Relaxed structures from a DFT study of Al(CH3)Cl adsorbed on Al/Co-terminated CoAl(110)

They can include metastable forms and reference structures, such as a clean host or a free molecule. Learned potentials proposed many of the starting structures, and made any amorphous part.

A slab (Al33CClCo32H3), relaxed in rev-vdW-DF2 with the first 32 atoms held:
70
Lattice="9.8332 0 0 -3.2777 9.2708 0 0 0 25" pbc="T T F"
Al 0 0 6
Co 2.458 0 6
Al 4.917 0 6
Co 7.375 0 6
Co -0.819 2.318 6
Al 1.639 2.318 6
Co 4.097 2.318 6
Al 6.555 2.318 6
Al -1.639 4.635 6
Co 0.819 4.635 6
Al 3.278 4.635 6
Co 5.736 4.635 6
Co -2.458 6.953 6
Al 0 6.953 6
Co 2.458 6.953 6
Al 4.917 6.953 6
Co 0.819 1.159 8.007
Al 3.278 1.159 8.007
Co 5.736 1.159 8.007
Al 8.194 1.159 8.007
Al 0 3.477 8.007
Co 2.458 3.477 8.007
Al 4.917 3.477 8.007
Co 7.375 3.477 8.007
Co -0.819 5.794 8.007
Al 1.639 5.794 8.007
Co 4.097 5.794 8.007
Al 6.555 5.794 8.007
Al -1.639 8.112 8.007
Co 0.819 8.112 8.007
Al 3.278 8.112 8.007
Co 5.736 8.112 8.007
Co 2.458 0 9.998
Co 7.368 0.003 9.991
Al 1.643 2.316 10.015
Co 4.102 2.312 9.991
Al 6.556 2.319 10.046
Co 9 2.326 10.012
Co 0.815 4.644 9.991
Al 3.276 4.634 10.011
Co 5.748 4.625 10.012
Al 8.187 4.625 10.041
Co -2.449 6.952 9.991
Al 0.007 6.963 10.016
Co 2.458 6.952 9.998
Al 4.913 6.957 10.015
Al 1.636 9.267 10.015
Al 6.555 9.269 10.011
Co 0.813 1.147 11.935
Co 5.716 1.131 11.94
Co 2.474 3.477 11.934
Co 4.089 5.784 11.935
Co 0.823 8.117 11.946
Co 5.731 8.127 11.934
Co -0.821 5.791 11.969
Al 8.198 1.137 12.102
Al 3.261 1.155 12.143
Al 0.052 3.477 12.072
Al 4.895 3.473 12.101
Co 7.373 3.472 12.083
Al 1.628 5.787 12.147
Al 6.539 5.843 12.072
Al -1.642 8.098 12.148
Al 3.28 8.095 12.143
Al -1.151 5.317 14.156
Cl 7.36 3.471 14.478
C -0.679 5.963 15.94
H -0.002 6.828 15.876
H -0.186 5.171 16.525
H -1.583 6.268 16.491

A slab (Al33CClCo32H3), relaxed in rev-vdW-DF2 with the first 32 atoms held:
70
Lattice="9.8332 0 0 -3.2777 9.2708 0 0 0 25" pbc="T T F"
Al 0 0 6
Co 2.458 0 6
Al 4.917 0 6
Co 7.375 0 6
Co -0.819 2.318 6
Al 1.639 2.318 6
Co 4.097 2.318 6
Al 6.555 2.318 6
Al -1.639 4.635 6
Co 0.819 4.635 6
Al 3.278 4.635 6
Co 5.736 4.635 6
Co -2.458 6.953 6
Al 0 6.953 6
Co 2.458 6.953 6
Al 4.917 6.953 6
Co 0.819 1.159 8.007
Al 3.278 1.159 8.007
Co 5.736 1.159 8.007
Al 8.194 1.159 8.007
Al 0 3.477 8.007
Co 2.458 3.477 8.007
Al 4.917 3.477 8.007
Co 7.375 3.477 8.007
Co -0.819 5.794 8.007
Al 1.639 5.794 8.007
Co 4.097 5.794 8.007
Al 6.555 5.794 8.007
Al -1.639 8.112 8.007
Co 0.819 8.112 8.007
Al 3.278 8.112 8.007
Co 5.736 8.112 8.007
Al 0.012 0.008 10.009
Al 4.926 0.015 10.01
Co 7.387 0.009 9.984
Al 1.636 2.304 10.009
Co 4.097 2.317 10.004
Al 6.553 2.321 10.028
Co 9.009 2.321 9.993
Co 0.815 4.621 9.984
Al 3.28 4.634 10.036
Co 5.716 4.649 10.024
Al 8.19 4.636 10.028
Al -0.011 6.94 10.009
Co -2.457 6.953 10.004
Co 2.46 6.952 9.993
Al 4.919 6.951 10.035
Co -0.802 9.258 10.004
Co 0.825 1.155 11.941
Co 2.441 3.427 11.926
Co 0.84 8.097 11.944
Co 5.778 8.145 11.925
Co 5.745 1.152 11.966
Co 7.373 3.477 11.952
Co -0.811 5.787 11.964
Al 1.625 5.766 12.018
Co 4.12 5.781 12.033
Al 3.301 8.135 12.016
Al 8.207 1.173 12.149
Al -0.009 3.46 12.148
Al 4.918 3.452 12.137
Al 6.58 5.801 12.135
Al 3.278 1.127 12.153
Al -1.608 8.123 12.154
Al 1.303 7.795 14.112
Cl 3.363 6.344 14.227
C 0.952 8.052 16.014
H 0.064 8.684 16.165
H 0.78 7.085 16.511
H 1.81 8.535 16.505

A slab (Al33CClCo32H3), relaxed in rev-vdW-DF2 with the first 32 atoms held:
70
Lattice="9.8332 0 0 -3.2777 9.2708 0 0 0 25" pbc="T T F"
Al 0 0 6
Co 2.458 0 6
Al 4.917 0 6
Co 7.375 0 6
Co -0.819 2.318 6
Al 1.639 2.318 6
Co 4.097 2.318 6
Al 6.555 2.318 6
Al -1.639 4.635 6
Co 0.819 4.635 6
Al 3.278 4.635 6
Co 5.736 4.635 6
Co -2.458 6.953 6
Al 0 6.953 6
Co 2.458 6.953 6
Al 4.917 6.953 6
Co 0.819 1.159 8.007
Al 3.278 1.159 8.007
Co 5.736 1.159 8.007
Al 8.194 1.159 8.007
Al 0 3.477 8.007
Co 2.458 3.477 8.007
Al 4.917 3.477 8.007
Co 7.375 3.477 8.007
Co -0.819 5.794 8.007
Al 1.639 5.794 8.007
Co 4.097 5.794 8.007
Al 6.555 5.794 8.007
Al -1.639 8.112 8.007
Co 0.819 8.112 8.007
Al 3.278 8.112 8.007
Co 5.736 8.112 8.007
Al 4.916 0.001 10.023
Co 7.37 0.006 10
Co -0.812 2.323 10.016
Al 1.646 2.312 10.019
Co 4.106 2.319 9.998
Al 6.559 2.321 10.026
Al -1.637 4.635 10.021
Co 0.817 4.627 10.016
Al 3.279 4.64 10.001
Co 5.734 4.635 9.989
Al -0.002 6.948 10.027
Co -2.458 6.955 9.989
Co 2.451 6.956 10
Al 4.908 6.959 10.013
Co -0.818 9.262 9.998
Al 6.551 9.268 10.001
Co 0.819 1.108 11.916
Co 5.736 1.166 11.95
Co 2.506 3.494 11.916
Co 4.072 5.791 11.93
Co 0.813 8.11 11.95
Co 5.731 8.137 11.93
Co 7.398 3.51 11.974
Co -0.843 5.761 11.975
Al 3.276 1.16 12.122
Al 6.514 5.823 12.067
Al 3.278 8.112 12.143
Al 8.182 1.183 12.155
Al 0.061 3.433 12.208
Al 4.957 3.491 12.169
Al 1.612 5.798 12.155
Al -1.639 8.07 12.169
Al 8.193 4.628 14.044
Cl 0.128 3.386 14.777
H 6.378 5.905 15.371
C 7.254 5.291 15.632
H 6.909 4.446 16.249
H -1.901 5.903 16.248

A slab (Al33CClCo32H3), relaxed in rev-vdW-DF2 with the first 32 atoms held:
70
Lattice="9.8332 0 0 -3.2777 9.2708 0 0 0 25" pbc="T T F"
Al 0 0 6
Co 2.458 0 6
Al 4.917 0 6
Co 7.375 0 6
Co -0.819 2.318 6
Al 1.639 2.318 6
Co 4.097 2.318 6
Al 6.555 2.318 6
Al -1.639 4.635 6
Co 0.819 4.635 6
Al 3.278 4.635 6
Co 5.736 4.635 6
Co -2.458 6.953 6
Al 0 6.953 6
Co 2.458 6.953 6
Al 4.917 6.953 6
Co 0.819 1.159 8.007
Al 3.278 1.159 8.007
Co 5.736 1.159 8.007
Al 8.194 1.159 8.007
Al 0 3.477 8.007
Co 2.458 3.477 8.007
Al 4.917 3.477 8.007
Co 7.375 3.477 8.007
Co -0.819 5.794 8.007
Al 1.639 5.794 8.007
Co 4.097 5.794 8.007
Al 6.555 5.794 8.007
Al -1.639 8.112 8.007
Co 0.819 8.112 8.007
Al 3.278 8.112 8.007
Co 5.736 8.112 8.007
Al 0.004 0.005 10.018
Co 2.455 0 9.999
Al 4.909 0.007 10.012
Co -0.818 2.315 9.999
Al 1.636 2.313 10.018
Co 4.091 2.325 9.99
Al 6.558 2.313 10.008
Al -1.63 4.631 10.012
Co 0.829 4.632 9.99
Co 5.72 4.647 10.011
Co 2.474 6.941 10.011
Al 4.909 6.942 10.05
Al -0.006 6.954 10.008
Co 7.369 6.958 9.993
Co 4.104 9.267 9.993
Al 3.282 4.641 10.051
Co 5.731 1.176 11.931
Co 2.444 3.456 11.94
Co 7.379 3.454 11.93
Co -0.801 5.795 11.931
Co 0.796 8.109 11.93
Co 0.817 1.155 11.95
Co 5.728 8.1 11.968
Al 3.278 1.148 12.143
Al -0.01 3.473 12.143
Al 4.939 3.454 12.08
Al 1.611 5.808 12.081
Al 6.618 5.771 12.055
Al 3.235 8.163 12.055
Al 8.192 1.138 12.167
Co 4.089 5.782 12.191
Al -1.657 8.103 12.167
Al 5.05 7.145 13.942
H 3.215 4.519 14.168
C 3.832 5.412 14.349
H 4.66 5.04 14.982
H 3.192 6.06 14.977
Cl 5.475 7.75 15.928
